Relaxed point defects in ZnMg4O5 (C2/m)

Each is one defect in a periodic cell, named by the atoms that it adds and removes. Nearby atoms may have rearranged, and its site needn't be the most stable one. Unless it was free, the lattice is the bulk crystal's, which may come from another functional.

One O vacancy (Mg40O49Zn10, charge +2), loosely relaxed in r2SCAN:
99
Lattice="-9.8899 0 0.0024 1.3465 7.4607 6.3545 -1.3465 7.4607 -6.3545" pbc="T T T"
Mg -4.059 7.459 -5.083
O -5.437 5.999 -4.458
O -10.27 7.459 -4.464
O -5.438 8.919 -4.459
Mg -1.831 5.96 -3.819
Mg -1.831 8.959 -3.818
Mg -6.666 7.459 -3.655
O -3.159 4.481 -3.183
O -8.078 6.001 -3.24
O -3.149 7.459 -3.188
O -8.079 8.917 -3.24
O -3.159 10.438 -3.183
Mg -4.476 2.995 -2.545
Mg -9.436 4.459 -2.513
Mg -4.465 5.961 -2.508
Mg -9.43 7.459 -2.533
Mg -4.465 8.958 -2.508
Mg -9.437 10.459 -2.513
Mg -4.477 11.923 -2.545
O -0.891 2.975 -1.922
O -5.845 4.475 -1.928
O -0.892 5.965 -1.947
O -5.822 7.46 -1.886
O -0.892 8.952 -1.947
O -5.845 10.443 -1.929
O -0.891 11.943 -1.922
Mg -7.174 2.98 -1.274
Mg -2.223 4.485 -1.277
Mg -7.173 5.956 -1.252
Mg -2.22 7.459 -1.272
Mg -7.173 8.963 -1.252
Mg -2.223 10.432 -1.277
Mg -7.174 11.938 -1.274
O -3.539 3 -0.659
O -8.497 4.464 -0.655
O -8.493 7.459 -0.67
O -8.497 10.454 -0.655
O -3.539 11.917 -0.66
O -8.438 1.444 -0.623
O -3.549 5.97 -0.648
O -3.549 8.948 -0.648
O -8.438 13.473 -0.623
Zn -4.846 1.605 -0.049
Zn -0.029 3.01 -0.008
Zn -4.931 4.509 -0.004
Zn -0.007 5.975 -0.001
Zn -4.928 7.46 0.016
Zn -0.007 8.943 -0.001
Zn -4.931 10.41 -0.004
Zn -0.03 11.908 -0.008
Zn -4.845 13.312 -0.048
O -1.388 1.492 0.648
O -1.39 4.483 0.649
O -6.332 5.949 0.647
O -1.387 7.459 0.649
O -6.332 8.97 0.647
O -1.39 10.435 0.649
O -1.388 13.426 0.648
O -6.331 2.904 0.65
O -6.33 12.015 0.65
Mg -7.789 1.628 1.325
Mg -2.701 3 1.275
Mg -7.674 4.498 1.277
Mg -2.709 5.972 1.274
Mg -7.672 7.46 1.259
Mg -2.709 8.946 1.274
Mg -7.675 10.42 1.277
Mg -2.7 11.918 1.275
Mg -7.789 13.29 1.325
O -9.023 3.02 1.941
O -4.05 4.47 1.93
O -8.995 5.971 1.925
O -4.05 7.459 1.941
O -8.995 8.947 1.926
O -4.05 10.448 1.931
O -9.023 11.897 1.942
Mg -5.409 2.983 2.528
Mg -0.472 4.49 2.529
Mg -5.408 5.956 2.501
Mg -0.463 7.459 2.522
Mg -5.407 8.961 2.501
Mg -0.473 10.428 2.53
Mg -5.408 11.935 2.529
O -6.762 7.459 3.129
O -6.744 4.475 3.176
O -1.806 5.969 3.19
O -1.807 8.949 3.191
O -6.743 10.442 3.176
Mg -8.097 5.963 3.81
Mg -3.134 7.459 3.821
Mg -8.097 8.955 3.81
O 0.444 7.459 4.433
O -4.503 5.996 4.479
O -4.503 8.922 4.478
Mg -5.899 7.459 4.894
Mg -0.867 5.962 5.07
Mg -0.867 8.957 5.071
O -2.269 7.458 5.733
Zn 1.341 7.459 6.347

One O vacancy (Mg80O99Zn20), loosely relaxed in r2SCAN:
199
Lattice="-2.6929 0 -12.7091 8.5435 -7.4607 -6.3569 -8.5435 -7.4607 6.3569" pbc="T T T"
O 4.059 -7.46 -15.891
Mg 2.712 -8.957 -15.235
Mg 2.712 -5.964 -15.235
O 1.349 -10.447 -14.638
O 1.355 -7.46 -14.639
O 1.349 -4.473 -14.638
Mg 0.034 -11.939 -13.984
Mg 0.03 -8.955 -13.981
Mg 4.972 -7.46 -13.984
Mg 0.03 -5.965 -13.981
Mg 0.034 -2.981 -13.984
O -1.283 -13.445 -13.354
O -1.304 -10.452 -13.358
O 3.643 -8.95 -13.364
O -1.299 -7.46 -13.361
O 3.643 -5.971 -13.364
O -1.304 -4.469 -13.358
O -1.283 -1.475 -13.353
Zn 2.266 -10.479 -12.714
Zn -2.689 -8.952 -12.707
Zn 2.254 -7.46 -12.708
Zn -2.689 -5.969 -12.707
Zn 2.266 -4.441 -12.715
O 0.869 -8.957 -12.058
O 5.81 -7.46 -12.059
O 0.87 -5.963 -12.058
O 0.855 -11.944 -12.049
O 0.855 -2.977 -12.05
Mg -0.505 -13.367 -11.414
Mg -0.461 -10.433 -11.432
Mg 4.478 -8.957 -11.437
Mg -0.458 -7.46 -11.435
Mg 4.478 -5.964 -11.437
Mg -0.461 -4.487 -11.432
Mg -0.505 -1.554 -11.414
O -1.802 -11.928 -10.772
O 3.152 -10.446 -10.776
O -1.788 -8.953 -10.781
O 3.157 -7.46 -10.781
O -1.788 -5.968 -10.781
O 3.152 -4.474 -10.776
O -1.802 -2.993 -10.772
Mg -3.161 -13.424 -10.17
Mg -3.16 -10.436 -10.173
Mg 1.795 -8.953 -10.182
Mg -3.149 -7.46 -10.174
Mg 6.734 -7.46 -10.184
Mg 1.795 -5.968 -10.182
Mg -3.16 -4.485 -10.173
Mg -3.161 -1.497 -10.17
O -4.493 -11.936 -9.528
O 0.452 -10.447 -9.53
O -4.492 -8.95 -9.538
O 5.4 -8.951 -9.532
O 0.458 -7.46 -9.534
O -4.492 -5.97 -9.538
O 5.4 -5.969 -9.532
O 0.452 -4.474 -9.53
O -4.493 -2.985 -9.528
Mg -0.889 -11.926 -8.873
Mg -5.832 -10.429 -8.86
Mg -0.888 -8.947 -8.879
Mg -5.823 -7.46 -8.879
Mg 4.059 -7.46 -8.885
Mg -0.888 -5.974 -8.88
Mg -5.832 -4.491 -8.86
Mg -0.889 -2.994 -8.873
O -2.242 -13.428 -8.288
O -2.25 -10.443 -8.28
O -7.203 -8.951 -8.307
O 2.7 -8.953 -8.282
O -2.24 -7.46 -8.284
O 7.648 -7.46 -8.284
O -7.203 -5.969 -8.307
O 2.7 -5.968 -8.282
O -2.249 -4.478 -8.28
O -2.242 -1.493 -8.289
Mg -8.539 -7.46 -7.717
Mg -3.583 -11.93 -7.623
Mg 1.372 -10.443 -7.628
Mg -3.592 -8.956 -7.618
Mg 1.371 -7.46 -7.629
Mg -3.592 -5.965 -7.618
Mg 1.372 -4.478 -7.628
Mg -3.583 -2.991 -7.623
O 0.042 -11.938 -7.008
O -4.914 -10.442 -6.999
O 0.045 -8.954 -7.005
O -4.852 -7.46 -7.027
O 4.991 -7.46 -7.007
O 0.045 -5.966 -7.005
O -4.914 -4.479 -6.999
O 0.042 -2.982 -7.008
Zn -1.353 -13.424 -6.354
Zn 3.6 -8.955 -6.354
Zn -1.351 -7.46 -6.357
Zn 3.6 -5.966 -6.354
Zn -1.353 -1.497 -6.354
Zn -1.352 -10.442 -6.349
Zn -6.444 -8.748 -6.279
Zn -6.442 -6.17 -6.28
Zn -1.352 -4.479 -6.349
O -2.736 -11.935 -5.701
O 2.212 -10.444 -5.7
O -2.726 -8.954 -5.695
O 2.215 -7.46 -5.702
O -2.726 -5.966 -5.695
O 2.212 -4.477 -5.7
O -2.736 -2.986 -5.701
Mg 0.881 -11.934 -5.079
Mg -4.08 -10.431 -5.092
Mg 0.883 -8.951 -5.08
Mg -4.056 -7.46 -5.084
Mg 5.829 -7.46 -5.081
Mg 0.883 -5.97 -5.08
Mg -4.08 -4.49 -5.091
Mg 0.881 -2.987 -5.079
O -0.45 -13.428 -4.429
O -0.443 -10.446 -4.423
O -5.377 -8.951 -4.397
O 4.505 -8.952 -4.426
O -10.297 -7.461 -4.44
O -0.44 -7.46 -4.424
O -5.377 -5.97 -4.397
O 4.505 -5.969 -4.426
O -0.442 -4.475 -4.424
O -0.45 -1.493 -4.429
Mg -1.812 -11.933 -3.826
Mg -6.744 -10.442 -3.825
Mg 3.141 -10.445 -3.822
Mg -1.804 -8.952 -3.823
Mg -6.697 -7.46 -3.752
Mg 3.141 -7.46 -3.824
Mg -1.804 -5.968 -3.823
Mg -6.744 -4.478 -3.825
Mg 3.142 -4.476 -3.823
Mg -1.812 -2.988 -3.826
O 1.797 -11.939 -3.177
O -3.141 -10.447 -3.172
O 1.803 -8.953 -3.176
O -8.083 -8.939 -3.189
O -3.136 -7.46 -3.168
O -8.083 -5.981 -3.19
O 1.803 -5.968 -3.176
O -3.141 -4.474 -3.172
O 1.797 -2.982 -3.177
Mg 0.455 -13.423 -2.539
Mg -4.482 -11.937 -2.53
Mg 0.465 -10.443 -2.53
Mg -4.469 -8.957 -2.52
Mg -9.427 -7.46 -2.526
Mg 0.465 -7.46 -2.529
Mg -4.469 -5.964 -2.52
Mg 0.466 -4.477 -2.53
Mg -4.482 -2.984 -2.53
Mg 0.455 -1.498 -2.539
O -0.896 -11.941 -1.925
O -5.845 -10.444 -1.921
O -0.895 -8.955 -1.926
O -5.839 -7.46 -1.901
O -0.895 -5.965 -1.926
O -5.845 -4.476 -1.921
O -0.896 -2.98 -1.925
Mg -2.229 -13.429 -1.273
Mg -2.226 -10.445 -1.273
Mg -7.169 -8.959 -1.258
Mg -2.22 -7.46 -1.271
Mg -7.169 -5.961 -1.257
Mg -2.226 -4.476 -1.273
Mg -2.229 -1.491 -1.273
O -8.499 -7.46 -0.656
O -3.552 -11.939 -0.65
O -3.55 -8.955 -0.649
O -3.55 -5.966 -0.649
O -3.552 -2.981 -0.65
Zn -0.008 -11.925 -0.003
Zn -4.941 -10.45 0.003
Zn -4.936 -7.46 0.01
Zn -4.941 -4.471 0.003
Zn -0.008 -2.996 -0.003
O -1.377 -13.429 0.655
O -1.386 -10.447 0.653
O -6.334 -8.955 0.657
O -1.383 -7.46 0.653
O -6.334 -5.966 0.657
O -1.386 -4.474 0.653
O -1.377 -1.492 0.655
Mg -2.717 -11.933 1.282
Mg -2.712 -8.954 1.277
Mg -7.666 -7.46 1.271
Mg -2.712 -5.967 1.277
Mg -2.717 -2.988 1.282
O -4.044 -10.446 1.928
O -4.042 -7.46 1.922
O -4.044 -4.475 1.928
Mg -5.402 -8.958 2.518
Mg -5.402 -5.963 2.518
O -6.758 -7.46 3.162
Zn -8.541 -7.46 6.351

One O vacancy (Mg80O99Zn20, charge +1, atomic moments summing to 0.4 μB), relaxed in r2SCAN:
199
Lattice="-2.6929 0 -12.7091 8.5435 -7.4607 -6.3569 -8.5435 -7.4607 6.3569" pbc="T T T"
O 4.062 -7.461 -15.894
Mg 2.713 -8.953 -15.241
Mg 2.713 -5.969 -15.241
O 1.354 -10.452 -14.632
O 1.356 -7.461 -14.638
O 1.354 -4.469 -14.632
Mg 0.025 -11.938 -13.985
Mg 0.025 -8.953 -13.986
Mg 4.974 -7.461 -13.987
Mg 0.025 -5.969 -13.986
Mg 0.025 -2.984 -13.985
O -1.303 -10.456 -13.357
O 3.646 -8.954 -13.367
O -1.302 -7.461 -13.361
O 3.646 -5.968 -13.367
O -1.303 -4.465 -13.357
O -1.267 -13.455 -13.348
O -1.267 -1.466 -13.348
Zn 2.259 -10.436 -12.714
Zn 2.258 -7.461 -12.715
Zn 2.259 -4.485 -12.714
O 0.863 -11.974 -12.057
O 0.867 -8.96 -12.059
O 5.815 -7.461 -12.066
O 0.867 -5.962 -12.059
O 0.863 -2.948 -12.057
Mg -0.533 -13.349 -11.408
Mg -0.467 -10.429 -11.434
Mg 4.484 -8.952 -11.439
Mg -0.463 -7.461 -11.436
Mg 4.484 -5.97 -11.439
Mg -0.467 -4.493 -11.434
Mg -0.533 -1.572 -11.408
O -1.804 -11.922 -10.775
O 3.152 -10.451 -10.789
O -1.792 -8.951 -10.78
O 3.155 -7.461 -10.787
O -1.792 -5.971 -10.78
O 3.152 -4.47 -10.789
O -1.804 -2.999 -10.775
Mg -3.166 -13.424 -10.173
Mg 1.795 -11.935 -10.182
Mg -3.157 -10.437 -10.176
Mg 1.795 -8.952 -10.181
Mg -3.15 -7.461 -10.179
Mg 6.736 -7.461 -10.186
Mg 1.795 -5.97 -10.181
Mg -3.157 -4.484 -10.176
Mg 1.795 -2.986 -10.182
Mg -3.166 -1.497 -10.173
O -4.492 -11.935 -9.529
O 0.452 -10.451 -9.539
O -4.494 -8.951 -9.525
O 5.4 -8.954 -9.536
O 0.454 -7.461 -9.535
O -4.494 -5.97 -9.525
O 5.4 -5.968 -9.536
O 0.452 -4.47 -9.539
O -4.492 -2.986 -9.529
Mg -0.89 -11.925 -8.875
Mg -5.826 -10.449 -8.887
Mg -0.884 -8.95 -8.884
Mg -5.824 -7.461 -8.888
Mg 4.06 -7.461 -8.888
Mg -0.884 -5.971 -8.884
Mg -5.826 -4.473 -8.887
Mg -0.89 -2.996 -8.875
O -2.24 -13.429 -8.294
O -2.247 -10.444 -8.281
O 2.699 -8.955 -8.287
O -7.194 -8.938 -8.265
O -2.25 -7.461 -8.279
O 7.652 -7.461 -8.286
O -7.194 -5.983 -8.265
O 2.699 -5.966 -8.287
O -2.247 -4.477 -8.281
O -2.24 -1.492 -8.294
Mg -8.554 -7.461 -7.735
Mg -3.573 -11.936 -7.629
Mg 1.373 -10.444 -7.631
Mg -3.564 -8.956 -7.629
Mg 1.373 -7.461 -7.63
Mg -3.564 -5.966 -7.629
Mg 1.373 -4.478 -7.631
Mg -3.573 -2.985 -7.629
O 0.045 -11.942 -7.016
O -4.908 -10.436 -7.003
O 0.042 -8.955 -7.009
O -4.911 -7.461 -7
O 4.991 -7.461 -7.009
O 0.043 -5.966 -7.009
O -4.908 -4.485 -7.003
O 0.045 -2.979 -7.016
Zn -1.346 -13.427 -6.357
Zn -1.343 -10.445 -6.353
Zn -6.266 -8.967 -6.364
Zn 3.6 -8.954 -6.357
Zn -1.338 -7.461 -6.355
Zn 8.539 -7.461 -6.366
Zn -6.267 -5.955 -6.363
Zn 3.6 -5.968 -6.357
Zn -1.343 -4.477 -6.353
Zn -1.346 -1.494 -6.357
O -2.732 -11.938 -5.707
O 2.214 -10.449 -5.704
O -2.737 -8.953 -5.701
O 2.215 -7.461 -5.704
O -2.737 -5.969 -5.701
O 2.214 -4.473 -5.704
O -2.732 -2.984 -5.707
Mg 0.883 -11.936 -5.083
Mg -4.053 -10.45 -5.079
Mg 0.886 -8.953 -5.082
Mg -4.05 -7.461 -5.077
Mg 5.827 -7.461 -5.085
Mg 0.886 -5.969 -5.082
Mg -4.053 -4.472 -5.079
Mg 0.883 -2.986 -5.083
O -0.445 -13.429 -4.432
O -0.443 -10.448 -4.427
O 4.505 -8.955 -4.427
O -5.404 -8.938 -4.433
O -10.294 -7.461 -4.446
O -0.443 -7.461 -4.427
O -5.404 -5.984 -4.433
O 4.505 -5.967 -4.427
O -0.443 -4.474 -4.427
O -0.445 -1.493 -4.432
Mg -1.806 -11.938 -3.828
Mg 3.14 -10.443 -3.825
Mg -1.801 -8.952 -3.825
Mg 3.141 -7.461 -3.827
Mg -1.801 -5.969 -3.825
Mg 3.14 -4.478 -3.825
Mg -1.806 -2.984 -3.828
Mg -6.695 -7.461 -3.733
O 1.803 -11.944 -3.174
O -3.146 -10.443 -3.178
O 1.803 -8.955 -3.177
O -8.081 -8.934 -3.211
O -3.148 -7.461 -3.174
O -8.081 -5.988 -3.211
O 1.803 -5.966 -3.177
O -3.146 -4.478 -3.178
O 1.803 -2.977 -3.174
Mg 0.453 -13.424 -2.541
Mg -4.483 -11.939 -2.53
Mg 0.464 -10.443 -2.532
Mg -4.469 -8.959 -2.516
Mg -9.425 -7.461 -2.531
Mg 0.464 -7.461 -2.531
Mg -4.469 -5.963 -2.516
Mg 0.464 -4.479 -2.532
Mg -4.483 -2.982 -2.53
Mg 0.453 -1.498 -2.541
O -0.894 -11.941 -1.926
O -5.846 -10.439 -1.935
O -0.898 -8.954 -1.927
O -5.834 -7.461 -1.911
O -0.898 -5.967 -1.927
O -5.846 -4.483 -1.935
O -0.894 -2.981 -1.926
Mg -2.231 -13.43 -1.276
Mg -2.227 -10.443 -1.273
Mg -7.168 -8.959 -1.259
Mg -2.223 -7.461 -1.27
Mg -7.168 -5.963 -1.259
Mg -2.227 -4.478 -1.273
Mg -2.231 -1.492 -1.276
O -3.554 -11.935 -0.652
O -8.495 -7.461 -0.663
O -3.554 -2.986 -0.652
O -3.554 -8.953 -0.647
O -3.554 -5.968 -0.647
Zn -0.016 -11.923 -0.007
Zn -4.941 -10.45 0
Zn 0 -8.95 0
Zn -4.936 -7.461 0.011
Zn 0 -5.971 0
Zn -4.941 -4.471 0
Zn -0.016 -2.998 -0.007
O -1.375 -13.428 0.651
O -1.388 -10.443 0.655
O -6.33 -8.954 0.652
O -1.388 -7.461 0.656
O -6.33 -5.968 0.652
O -1.388 -4.478 0.655
O -1.375 -1.493 0.651
Mg -2.717 -11.936 1.276
Mg -2.713 -8.953 1.276
Mg -7.664 -7.461 1.267
Mg -2.713 -5.968 1.276
Mg -2.717 -2.986 1.276
O -4.043 -10.442 1.936
O -4.045 -7.461 1.937
O -4.043 -4.48 1.936
Mg -5.404 -8.961 2.512
Mg -5.404 -5.961 2.512
O -6.749 -7.461 3.159
